Relaxed structures: Pnnm FeSe2(101) on P-3m1 CaZn2As2(10-11)

3 cells of FeSe2(101) on 3 of CaZn2As2(10-11), with [11-1] along [2-1-1-3]; the film is strained by −0.9% and −4.6% in the plane and +1.2% along its normal. The learned potential PET-MAD placed the film on the substrate, for up to three pairs of terminations. DFT then relaxed up to 6 Å on each side of the interface, with the rest of the substrate held and the rest of the film rigid, and the same atoms of each slab alone.

The interface (42 As, 21 Ca, 48 Fe, 96 Se and 42 Zn atoms), relaxed in r2SCAN+rVV10:
249
Lattice="2.0668 7.8292 0 -12.4007 0 0 0 0 57.6" pbc="T T F"
Zn -8.271 2.436 6.821
Zn -4.137 2.436 6.821
Zn -0.004 2.436 6.821
As -10.339 3.704 6.94
As -6.205 3.704 6.94
As -2.072 3.704 6.94
Ca -8.276 5.819 7.263
Ca -4.143 5.819 7.263
Ca -0.009 5.819 7.263
As -8.276 0.099 7.386
As -4.142 0.099 7.386
As -0.009 0.099 7.386
Zn -10.341 1.232 8.29
Zn -6.207 1.232 8.29
Zn -2.074 1.232 8.29
Zn -10.334 4.061 9.442
Zn -6.2 4.061 9.442
Zn -2.067 4.061 9.442
As -8.27 5.314 10.171
As -4.136 5.314 10.171
As -0.003 5.314 10.171
Ca -10.338 7.471 10.41
Ca -6.205 7.471 10.41
Ca -2.071 7.471 10.41
As -10.337 1.788 10.694
As -6.203 1.788 10.694
As -2.07 1.788 10.694
Zn -8.267 3.026 11.357
Zn -4.134 3.026 11.357
Zn 0 3.026 11.357
Zn -8.267 5.731 12.65
Zn -4.134 5.731 12.65
Zn 0 5.731 12.65
As -10.334 6.963 13.358
As -6.2 6.963 13.358
As -2.067 6.963 13.358
Ca -10.334 1.282 13.596
Ca -6.2 1.282 13.596
Ca -2.067 1.282 13.596
As -8.267 3.43 13.833
As -4.134 3.43 13.833
As 0 3.43 13.833
Zn -10.334 4.662 14.541
Zn -6.2 4.662 14.541
Zn -2.067 4.662 14.541
Zn -10.334 7.367 15.834
Zn -6.2 7.367 15.834
Zn -2.067 7.367 15.834
As -10.334 0.77 16.542
As -6.2 0.77 16.542
As -2.067 0.77 16.542
Ca -8.267 2.919 16.779
Ca -4.134 2.919 16.779
Ca 0 2.919 16.779
As -10.334 5.067 17.017
As -6.2 5.067 17.017
As -2.067 5.067 17.017
Zn -8.267 6.299 17.725
Zn -4.134 6.299 17.725
Zn 0 6.299 17.725
Zn -10.334 1.175 19.017
Zn -6.2 1.175 19.017
Zn -2.067 1.175 19.017
As -8.267 2.407 19.726
As -4.134 2.407 19.726
As 0 2.407 19.726
Ca -10.334 4.556 19.963
Ca -6.2 4.556 19.963
Ca -2.067 4.556 19.963
As -8.267 6.704 20.2
As -4.134 6.704 20.2
As 0 6.704 20.2
Zn -8.267 0.107 20.908
Zn -4.134 0.107 20.908
Zn 0 0.107 20.908
Zn -8.267 2.812 22.201
Zn -4.134 2.812 22.201
Zn 0 2.812 22.201
As -10.34 4.03 22.894
As -2.078 4.045 22.923
As -6.215 4.063 22.87
Ca -8.285 6.204 23.145
Ca -0.004 6.218 23.129
Ca -4.135 6.191 23.187
As -8.281 0.495 23.379
As -4.104 0.516 23.401
As 0.014 0.549 23.411
Zn -6.2 1.716 23.968
Zn -10.304 1.764 24.143
Zn -2.049 1.777 24.158
Zn -10.356 4.63 25.298
Zn -6.252 4.595 25.297
Zn -2.081 4.615 25.374
As -8.337 5.75 26.141
As -0.009 5.852 26.059
As -4.214 5.695 26.261
Ca -8.32 0.001 26.397
Ca 0.004 0.087 26.383
As -6.226 2.088 26.384
Ca -4.152 0.034 26.482
As -10.273 2.217 26.667
As -2.013 2.228 26.693
Zn -4.173 3.344 26.802
Zn 0.074 3.554 26.915
Zn -8.178 3.444 26.96
Se -11.99 1.038 29.254
Se -4.593 1.728 29.293
Se -7.158 3.757 29.333
Se 0.222 4.338 29.339
Se -2.308 6.365 29.302
Se -7.317 6.969 29.251
Fe -5.948 0.034 30.034
Fe -9.822 1.288 29.971
Fe -1.136 2.615 29.974
Fe -4.982 3.913 30.002
Fe -8.704 5.254 30.018
Fe -0.175 6.509 30.038
Se -2.573 0.948 30.515
Se -7.636 1.578 30.475
Se -10.148 3.553 30.509
Se -2.8 4.168 30.477
Se -5.32 6.18 30.512
Se -10.384 6.79 30.52
Se -5.339 0.327 32.178
Se -10.391 0.941 32.152
Se -0.519 2.921 32.152
Se -5.569 3.554 32.165
Se -8.097 5.546 32.173
Se -0.75 6.166 32.182
Fe -3.17 0.544 32.797
Fe -6.954 1.855 32.782
Fe -10.75 3.151 32.786
Fe -2.133 4.462 32.777
Fe -5.926 5.762 32.785
Fe -9.707 7.072 32.794
Se -8.365 0.174 33.411
Se -1.003 0.804 33.419
Se -3.539 2.783 33.414
Se -8.584 3.411 33.417
Se 1.284 5.389 33.42
Se -3.76 6.021 33.418
Se -3.775 0.195 35.04
Se -6.326 2.171 35.038
Se -11.353 2.804 35.04
Se -1.503 4.781 35.038
Se -6.53 5.414 35.04
Se -9.081 7.391 35.038
Fe -0.366 1.121 35.672
Fe -4.155 2.425 35.673
Fe -7.945 3.73 35.672
Fe 0.667 5.035 35.673
Fe -3.122 6.34 35.672
Fe -6.911 7.644 35.673
Se -6.809 0.07 36.306
Se -9.356 2.045 36.306
Se -1.986 2.68 36.306
Se -4.533 4.654 36.306
Se -9.564 5.29 36.306
Se 0.289 7.264 36.306
Se 0.263 1.436 37.932
Se -4.765 2.07 37.934
Se -7.315 4.046 37.932
Se 0.058 4.679 37.934
Se -2.493 6.656 37.932
Se -7.52 7.289 37.934
Fe -6.179 0.386 38.566
Fe -9.967 1.69 38.567
Fe -1.356 2.996 38.566
Fe -5.145 4.3 38.567
Fe -8.934 5.605 38.566
Fe -0.322 6.91 38.567
Se -2.768 1.31 39.2
Se -7.799 1.945 39.2
Se -10.346 3.92 39.2
Se -2.976 4.555 39.2
Se -5.523 6.529 39.2
Se 1.846 7.165 39.2
Se -5.55 0.701 40.826
Se -10.577 1.335 40.828
Se -0.727 3.311 40.826
Se -5.755 3.944 40.828
Se -8.305 5.921 40.826
Se -0.932 6.554 40.828
Fe -3.379 0.955 41.461
Fe -7.169 2.261 41.46
Fe -10.957 3.565 41.461
Fe -2.346 4.87 41.46
Fe -6.135 6.175 41.461
Fe -9.924 7.48 41.46
Se -8.58 0.575 42.094
Se -1.21 1.21 42.094
Se -3.757 3.185 42.094
Se -8.789 3.82 42.094
Se 1.065 5.794 42.094
Se -3.966 6.43 42.094
Se -3.989 0.6 43.722
Se -6.539 2.576 43.72
Se 0.834 3.21 43.722
Se -1.717 5.186 43.72
Se -6.744 5.819 43.722
Se -9.295 7.796 43.72
Fe -9.191 0.221 44.355
Fe -0.58 1.526 44.354
Fe -4.369 2.83 44.355
Fe -8.159 4.136 44.354
Fe 0.454 5.44 44.355
Fe -3.336 6.745 44.354
Se -7.023 0.476 44.988
Se -9.57 2.45 44.988
Se -2.2 3.085 44.988
Se -4.747 5.059 44.988
Se -9.778 5.695 44.988
Se 0.075 7.669 44.988
Se 0.065 1.831 46.607
Se -4.978 2.459 46.609
Se -7.513 4.44 46.607
Se -0.155 5.069 46.609
Se -2.691 7.05 46.607
Se -7.733 7.679 46.609
Fe -6.383 0.773 47.245
Fe -10.166 2.083 47.244
Fe -1.56 3.382 47.245
Fe -5.343 4.692 47.244
Fe -9.138 5.992 47.245
Fe -0.521 7.302 47.244
Se -2.95 1.687 47.839
Se -7.997 2.314 47.841
Se -10.528 4.297 47.839
Se -3.175 4.923 47.841
Se -5.705 6.907 47.839
Se 1.648 7.533 47.841
Se -10.733 1.62 49.548
Se -5.911 4.23 49.548
Se -1.088 6.84 49.548
Se -5.684 0.995 49.55
Se -0.861 3.604 49.55
Se -8.44 6.214 49.55
Fe -3.479 1.3 49.968
Fe -7.379 2.544 49.971
Fe -11.057 3.91 49.968
Fe -2.556 5.153 49.971
Fe -6.235 6.519 49.968
Fe -10.134 7.763 49.971
Se -8.727 0.859 50.74
Se -1.348 1.496 50.746
Se -3.905 3.469 50.74
Se -8.926 4.106 50.746
Se 0.918 6.079 50.74
Se -4.104 6.715 50.746

The strained slab of Pnnm FeSe2(101) alone (48 Fe and 96 Se atoms), relaxed in r2SCAN+rVV10:
144
Lattice="2.0668 7.8292 0 -12.4007 0 0 0 0 34.56" pbc="T T F"
Se -12.006 1.131 6.547
Se -7.183 3.741 6.547
Se -2.36 6.351 6.547
Se -4.631 1.765 6.557
Se 0.192 4.374 6.557
Se -7.386 6.984 6.557
Fe -5.965 0.046 7.303
Fe -9.851 1.297 7.304
Fe -1.142 2.655 7.303
Fe -5.029 3.907 7.304
Fe -8.72 5.265 7.303
Fe -0.206 6.516 7.304
Se -7.655 1.6 7.749
Se -2.832 4.21 7.749
Se -10.41 6.82 7.749
Se -2.606 0.975 7.752
Se -10.184 3.584 7.752
Se -5.361 6.194 7.752
Se -5.36 0.334 9.441
Se -10.418 0.954 9.443
Se -0.537 2.943 9.441
Se -5.596 3.564 9.443
Se -8.116 5.553 9.441
Se -0.773 6.173 9.443
Fe -3.191 0.548 10.054
Fe -6.972 1.859 10.054
Fe -10.769 3.158 10.054
Fe -2.15 4.469 10.054
Fe -5.947 5.768 10.054
Fe -9.728 7.078 10.054
Se -8.381 0.179 10.681
Se -1.025 0.808 10.684
Se -3.559 2.788 10.681
Se -8.603 3.417 10.684
Se 1.264 5.398 10.681
Se -3.781 6.027 10.683
Se -3.791 0.197 12.307
Se -6.342 2.173 12.305
Se -11.369 2.807 12.307
Se -1.52 4.783 12.305
Se -6.547 5.416 12.307
Se -9.098 7.393 12.305
Fe -0.383 1.123 12.939
Fe -4.171 2.427 12.94
Fe -7.961 3.733 12.939
Fe 0.651 5.037 12.94
Fe -3.139 6.342 12.939
Fe -6.927 7.647 12.94
Se -6.825 0.073 13.573
Se -9.372 2.047 13.573
Se -2.003 2.682 13.573
Se -4.55 4.657 13.573
Se -9.581 5.292 13.573
Se 0.273 7.266 13.573
Se 0.246 1.438 15.199
Se -4.781 2.072 15.201
Se -7.332 4.048 15.199
Se 0.041 4.682 15.201
Se -2.509 6.658 15.199
Se -7.537 7.291 15.201
Fe -6.195 0.388 15.833
Fe -9.984 1.692 15.834
Fe -1.373 2.998 15.833
Fe -5.161 4.302 15.834
Fe -8.951 5.608 15.833
Fe -0.339 6.912 15.834
Se -2.784 1.312 16.467
Se -7.815 1.948 16.467
Se -10.362 3.922 16.467
Se -2.993 4.557 16.467
Se -5.54 6.531 16.467
Se 1.83 7.167 16.467
Se -5.566 0.704 18.093
Se -10.594 1.337 18.095
Se -0.744 3.313 18.093
Se -5.771 3.947 18.095
Se -8.322 5.923 18.093
Se -0.949 6.556 18.095
Fe -3.396 0.958 18.728
Fe -7.185 2.263 18.727
Fe -10.974 3.567 18.728
Fe -2.363 4.873 18.727
Fe -6.151 6.177 18.728
Fe -9.941 7.482 18.727
Se -8.596 0.577 19.361
Se -1.227 1.213 19.361
Se -3.774 3.187 19.361
Se -8.805 3.822 19.361
Se 1.049 5.797 19.361
Se -3.982 6.432 19.361
Se -4.005 0.602 20.989
Se -6.556 2.578 20.987
Se 0.817 3.212 20.989
Se -1.733 5.188 20.987
Se -6.761 5.822 20.989
Se -9.312 7.798 20.987
Fe -9.208 0.223 21.622
Fe -0.597 1.528 21.621
Fe -4.385 2.832 21.622
Fe -8.175 4.138 21.621
Fe 0.437 5.442 21.622
Fe -3.353 6.748 21.621
Se -7.039 0.478 22.255
Se -9.586 2.452 22.255
Se -2.217 3.088 22.255
Se -4.764 5.062 22.255
Se -9.795 5.697 22.255
Se 0.059 7.671 22.255
Se 0.048 1.833 23.874
Se -4.994 2.462 23.876
Se -7.53 4.443 23.874
Se -0.171 5.071 23.876
Se -2.708 7.052 23.874
Se -7.75 7.681 23.876
Fe -6.399 0.775 24.512
Fe -10.182 2.085 24.511
Fe -1.577 3.385 24.512
Fe -5.36 4.694 24.511
Fe -9.155 5.994 24.512
Fe -0.538 7.304 24.511
Se -2.966 1.689 25.106
Se -8.014 2.316 25.108
Se -10.544 4.299 25.106
Se -3.191 4.926 25.108
Se -5.722 6.909 25.106
Se 1.631 7.535 25.108
Se -5.7 0.997 26.817
Se -10.75 1.622 26.814
Se -0.878 3.607 26.817
Se -5.927 4.232 26.814
Se -8.456 6.216 26.817
Se -1.105 6.842 26.814
Fe -3.496 1.302 27.235
Fe -7.395 2.546 27.238
Fe -11.074 3.912 27.235
Fe -2.573 5.155 27.238
Fe -6.251 6.522 27.235
Fe -10.151 7.765 27.238
Se -8.744 0.862 28.007
Se -1.365 1.498 28.013
Se -3.921 3.471 28.007
Se -8.943 4.108 28.013
Se 0.901 6.081 28.007
Se -4.12 6.718 28.013
